Relaxed structures: Rb2TeO2F4

In Rb2TeO2F4, one Rb atom in 8 was replaced by Sr, Cs or Ba. All runs used one cell of 36 atoms, in which the atoms and the lattice relaxed.

Rb2TeO2F4 (I4/m), relaxed in PBEsol (our DFT code):
{"group": "I4/m", "cell": {"a": 5.954, "c": 9.846}, "sites": [["F", "8h", 0.1673, 0.7167, 0], ["O", "4e", 0, 0, 0.1846], ["Rb", "4d", 0, 0.5, 0.25], ["Te", "2a", 0, 0, 0]]}

Rb2TeO2F4 (I4/m), relaxed in GAM (VASP):
{"group": "I4/m", "cell": {"a": 6.056, "c": 9.897}, "sites": [["F", "8h", 0.1626, 0.7196, 0], ["O", "4e", 0, 0, 0.1831], ["Rb", "4d", 0, 0.5, 0.25], ["Te", "2a", 0, 0, 0]]}

Rb2TeO2F4 (I4/m), relaxed in r2SCAN+D3(BJ)-ATM (our DFT code):
{"group": "I4/m", "cell": {"a": 5.878, "c": 9.647}, "sites": [["F", "8h", 0.1928, 0.731, 0], ["O", "4e", 0, 0, 0.1872], ["Rb", "4d", 0, 0.5, 0.25], ["Te", "2a", 0, 0, 0]]}

Rb2TeO2F4 (I4/m), relaxed in HISS (our DFT code):
{"group": "I4/m", "cell": {"a": 5.955, "c": 10.049}, "sites": [["F", "8h", 0.156, 0.7181, 0], ["O", "4e", 0, 0, 0.1777], ["Rb", "4d", 0, 0.5, 0.25], ["Te", "2a", 0, 0, 0]]}

Sr substituting for Rb in Rb2TeO2F4 (I4/m), 1 in 8, relaxed in r2SCAN (our DFT code):
{"group": "I-4", "cell": {"a": 8.379, "c": 19.246}, "sites": [["F", "8g", 0.0044, 0.1722, 0.3757], ["F", "8g", 0.006, 0.7063, 0.6279], ["F", "8g", 0.0373, 0.6902, 0.1147], ["F", "8g", 0.0378, 0.216, 0.8859], ["O", "8g", 0.2112, 0.782, 0.5269], ["O", "8g", 0.2397, 0.2482, 0.2834], ["Rb", "2a", 0, 0, 0], ["Rb", "2c", 0, 0.5, 0.25], ["Rb", "2d", 0, 0.5, 0.75], ["Rb", "4e", 0, 0, 0.2391], ["Rb", "4f", 0, 0.5, 0.5064], ["Sr", "2b", 0, 0, 0.5], ["Te", "8g", 0.2319, 0.7667, 0.6221]]}

Sr substituting for Rb in Rb2TeO2F4 (I4/m), 1 in 8, relaxed in PBEsol (our DFT code):
{"group": "I-4", "cell": {"a": 8.418, "c": 19.249}, "sites": [["F", "8g", 0.0037, 0.169, 0.3755], ["F", "8g", 0.0066, 0.7021, 0.6291], ["F", "8g", 0.0386, 0.685, 0.1133], ["F", "8g", 0.0397, 0.2112, 0.8867], ["O", "8g", 0.2072, 0.7834, 0.5265], ["O", "8g", 0.2385, 0.2501, 0.2831], ["Rb", "2a", 0, 0, 0], ["Rb", "2c", 0, 0.5, 0.25], ["Rb", "2d", 0, 0.5, 0.75], ["Rb", "4e", 0, 0, 0.2394], ["Rb", "4f", 0, 0.5, 0.5075], ["Sr", "2b", 0, 0, 0.5], ["Te", "8g", 0.2315, 0.7679, 0.622]]}

Sr substituting for Rb in Rb2TeO2F4 (I4/m), 1 in 8, relaxed in GAM (VASP):
{"group": "I-4", "cell": {"a": 8.575, "c": 19.373}, "sites": [["F", "8g", 0.0072, 0.1688, 0.3744], ["F", "8g", 0.0109, 0.7024, 0.6297], ["F", "8g", 0.0424, 0.6833, 0.1133], ["F", "8g", 0.044, 0.2104, 0.887], ["O", "8g", 0.2071, 0.7841, 0.528], ["O", "8g", 0.2389, 0.251, 0.2839], ["Rb", "2a", 0, 0, 0], ["Rb", "2c", 0, 0.5, 0.25], ["Rb", "2d", 0, 0.5, 0.75], ["Rb", "4e", 0, 0, 0.2382], ["Rb", "4f", 0, 0.5, 0.5078], ["Sr", "2b", 0, 0, 0.5], ["Te", "8g", 0.2317, 0.2319, 0.3777]]}

Sr substituting for Rb in Rb2TeO2F4 (I4/m), 1 in 8, relaxed in r2SCAN+D3(BJ)-ATM (our DFT code):
{"group": "I-4", "cell": {"a": 8.3, "c": 19.085}, "sites": [["F", "8g", 0.0028, 0.1763, 0.3761], ["F", "8g", 0.0037, 0.7095, 0.6273], ["F", "8g", 0.0329, 0.6958, 0.1155], ["F", "8g", 0.0334, 0.2192, 0.8853], ["O", "8g", 0.2144, 0.7806, 0.5262], ["O", "8g", 0.2407, 0.2478, 0.2825], ["Rb", "2a", 0, 0, 0], ["Rb", "2c", 0, 0.5, 0.25], ["Rb", "2d", 0, 0.5, 0.75], ["Rb", "4e", 0, 0, 0.2392], ["Rb", "4f", 0, 0.5, 0.5055], ["Sr", "2b", 0, 0, 0.5], ["Te", "8g", 0.233, 0.7653, 0.6222]]}

Cs substituting for Rb in Rb2TeO2F4 (I4/m), 1 in 8, relaxed in r2SCAN (our DFT code):
{"group": "I-4", "cell": {"a": 8.445, "c": 19.646}, "sites": [["Cs", "2b", 0, 0, 0.5], ["F", "8g", 0.0177, 0.7089, 0.1279], ["F", "8g", 0.0189, 0.1987, 0.8729], ["F", "8g", 0.0284, 0.2145, 0.373], ["F", "8g", 0.03, 0.7018, 0.625], ["O", "8g", 0.2405, 0.7555, 0.0348], ["O", "8g", 0.2449, 0.2472, 0.7813], ["Rb", "2a", 0, 0, 0], ["Rb", "2c", 0, 0.5, 0.25], ["Rb", "2d", 0, 0.5, 0.75], ["Rb", "4e", 0, 0, 0.2531], ["Rb", "4f", 0, 0.5, 0.0011], ["Te", "8g", 0.243, 0.7553, 0.1267]]}

Cs substituting for Rb in Rb2TeO2F4 (I4/m), 1 in 8, relaxed in PBEsol (our DFT code):
{"group": "I-4", "cell": {"a": 8.477, "c": 19.772}, "sites": [["Cs", "2b", 0, 0, 0.5], ["F", "8g", 0.0204, 0.6966, 0.1277], ["F", "8g", 0.0215, 0.1884, 0.8737], ["F", "8g", 0.0296, 0.2014, 0.3728], ["F", "8g", 0.0311, 0.691, 0.6246], ["O", "8g", 0.2411, 0.7536, 0.0345], ["O", "8g", 0.2443, 0.2476, 0.7817], ["Rb", "2a", 0, 0, 0], ["Rb", "2c", 0, 0.5, 0.25], ["Rb", "2d", 0, 0.5, 0.75], ["Rb", "4e", 0, 0, 0.2521], ["Rb", "4f", 0, 0.5, 0.001], ["Te", "8g", 0.244, 0.7546, 0.1265]]}

Cs substituting for Rb in Rb2TeO2F4 (I4/m), 1 in 8, relaxed in GAM (VASP):
{"group": "I-4", "cell": {"a": 8.63, "c": 19.858}, "sites": [["Cs", "2b", 0, 0, 0.5], ["F", "8g", 0.0231, 0.6978, 0.128], ["F", "8g", 0.0242, 0.188, 0.8735], ["F", "8g", 0.034, 0.2029, 0.3725], ["F", "8g", 0.0355, 0.6907, 0.6246], ["O", "8g", 0.24, 0.7543, 0.0354], ["O", "8g", 0.2433, 0.2471, 0.7822], ["Rb", "2a", 0, 0, 0], ["Rb", "2c", 0, 0.5, 0.25], ["Rb", "2d", 0, 0.5, 0.75], ["Rb", "4e", 0, 0, 0.2528], ["Rb", "4f", 0, 0.5, 0.0011], ["Te", "8g", 0.243, 0.7554, 0.1267]]}

Cs substituting for Rb in Rb2TeO2F4 (I4/m), 1 in 8, relaxed in r2SCAN+D3(BJ)-ATM (our DFT code):
{"group": "I-4", "cell": {"a": 8.389, "c": 19.244}, "sites": [["Cs", "2b", 0, 0, 0.5], ["F", "8g", 0.0139, 0.7251, 0.1279], ["F", "8g", 0.0147, 0.215, 0.8725], ["F", "8g", 0.0246, 0.2301, 0.3734], ["F", "8g", 0.0257, 0.7171, 0.6253], ["O", "8g", 0.2411, 0.7565, 0.0331], ["O", "8g", 0.2459, 0.2475, 0.7794], ["Rb", "2a", 0, 0, 0], ["Rb", "2c", 0, 0.5, 0.25], ["Rb", "2d", 0, 0.5, 0.75], ["Rb", "4e", 0, 0, 0.2535], ["Rb", "4f", 0, 0.5, 0.001], ["Te", "8g", 0.2434, 0.7555, 0.1269]]}

Cs substituting for Rb in Rb2TeO2F4 (I4/m), 1 in 8, relaxed in HSE06 (our DFT code):
{"group": "I-4", "cell": {"a": 8.595, "c": 20.139}, "sites": [["Cs", "2b", 0, 0, 0.5], ["F", "8g", 0.0271, 0.6929, 0.1279], ["F", "8g", 0.0281, 0.184, 0.8739], ["F", "8g", 0.0371, 0.1972, 0.3725], ["F", "8g", 0.0386, 0.6864, 0.6245], ["O", "8g", 0.2404, 0.7531, 0.0371], ["O", "8g", 0.2432, 0.2472, 0.7841], ["Rb", "2a", 0, 0, 0], ["Rb", "2c", 0, 0.5, 0.25], ["Rb", "2d", 0, 0.5, 0.75], ["Rb", "4e", 0, 0, 0.2519], ["Rb", "4f", 0, 0.5, 0.0011], ["Te", "8g", 0.2436, 0.7549, 0.1265]]}

Cs substituting for Rb in Rb2TeO2F4 (I4/m), 1 in 8, relaxed in HISS (our DFT code):
{"group": "I-4", "cell": {"a": 8.48, "c": 20.205}, "sites": [["Cs", "2b", 0, 0, 0.5], ["F", "8g", 0.0264, 0.6916, 0.1279], ["F", "8g", 0.0275, 0.1829, 0.8738], ["F", "8g", 0.0364, 0.1957, 0.3726], ["F", "8g", 0.0379, 0.6853, 0.6245], ["O", "8g", 0.2403, 0.7533, 0.0381], ["O", "8g", 0.2436, 0.2473, 0.7851], ["Rb", "2a", 0, 0, 0], ["Rb", "2c", 0, 0.5, 0.25], ["Rb", "2d", 0, 0.5, 0.75], ["Rb", "4e", 0, 0, 0.252], ["Rb", "4f", 0, 0.5, 0.001], ["Te", "8g", 0.2436, 0.7548, 0.1265]]}

Ba substituting for Rb in Rb2TeO2F4 (I4/m), 1 in 8, relaxed in r2SCAN (our DFT code):
{"group": "I-4", "cell": {"a": 8.411, "c": 19.306}, "sites": [["Ba", "2b", 0, 0, 0.5], ["F", "8g", 0.011, 0.1851, 0.3753], ["F", "8g", 0.012, 0.7093, 0.6253], ["F", "8g", 0.0293, 0.6963, 0.119], ["F", "8g", 0.0303, 0.212, 0.8824], ["O", "8g", 0.2289, 0.7709, 0.5282], ["O", "8g", 0.2454, 0.249, 0.2822], ["Rb", "2a", 0, 0, 0], ["Rb", "2c", 0, 0.5, 0.25], ["Rb", "2d", 0, 0.5, 0.75], ["Rb", "4e", 0, 0, 0.2434], ["Rb", "4f", 0, 0.5, 0.5039], ["Te", "8g", 0.2409, 0.2409, 0.3766]]}

Ba substituting for Rb in Rb2TeO2F4 (I4/m), 1 in 8, relaxed in PBEsol (our DFT code):
{"group": "I-4", "cell": {"a": 8.445, "c": 19.356}, "sites": [["Ba", "2b", 0, 0, 0.5], ["F", "8g", 0.0108, 0.1771, 0.3752], ["F", "8g", 0.0126, 0.7014, 0.6263], ["F", "8g", 0.0318, 0.6879, 0.1179], ["F", "8g", 0.0332, 0.2046, 0.8832], ["O", "8g", 0.2247, 0.773, 0.5278], ["O", "8g", 0.2439, 0.2498, 0.2821], ["Rb", "2a", 0, 0, 0], ["Rb", "2c", 0, 0.5, 0.25], ["Rb", "2d", 0, 0.5, 0.75], ["Rb", "4e", 0, 0, 0.243], ["Rb", "4f", 0, 0.5, 0.5047], ["Te", "8g", 0.2394, 0.2397, 0.3767]]}

Ba substituting for Rb in Rb2TeO2F4 (I4/m), 1 in 8, relaxed in GAM (VASP):
{"group": "I-4", "cell": {"a": 8.616, "c": 19.476}, "sites": [["Ba", "2b", 0, 0, 0.5], ["F", "8g", 0.0151, 0.1767, 0.3744], ["F", "8g", 0.0176, 0.7, 0.6269], ["F", "8g", 0.0358, 0.6866, 0.1179], ["F", "8g", 0.0374, 0.2029, 0.8832], ["O", "8g", 0.2246, 0.773, 0.5293], ["O", "8g", 0.2445, 0.2511, 0.2829], ["Rb", "2a", 0, 0, 0], ["Rb", "2c", 0, 0.5, 0.25], ["Rb", "2d", 0, 0.5, 0.75], ["Rb", "4e", 0, 0, 0.2425], ["Rb", "4f", 0, 0.5, 0.5048], ["Te", "8g", 0.2396, 0.2403, 0.3764]]}

Ba substituting for Rb in Rb2TeO2F4 (I4/m), 1 in 8, relaxed in r2SCAN+D3(BJ)-ATM (our DFT code):
{"group": "I-4", "cell": {"a": 8.34, "c": 19.079}, "sites": [["Ba", "2b", 0, 0, 0.5], ["F", "8g", 0.0088, 0.1927, 0.3757], ["F", "8g", 0.0094, 0.716, 0.6248], ["F", "8g", 0.025, 0.7042, 0.1195], ["F", "8g", 0.0257, 0.2181, 0.8817], ["O", "8g", 0.231, 0.2314, 0.4728], ["O", "8g", 0.2462, 0.2489, 0.281], ["Rb", "2a", 0, 0, 0], ["Rb", "2c", 0, 0.5, 0.25], ["Rb", "2d", 0, 0.5, 0.75], ["Rb", "4e", 0, 0, 0.2438], ["Rb", "4f", 0, 0.5, 0.5033], ["Te", "8g", 0.2421, 0.7578, 0.6235]]}
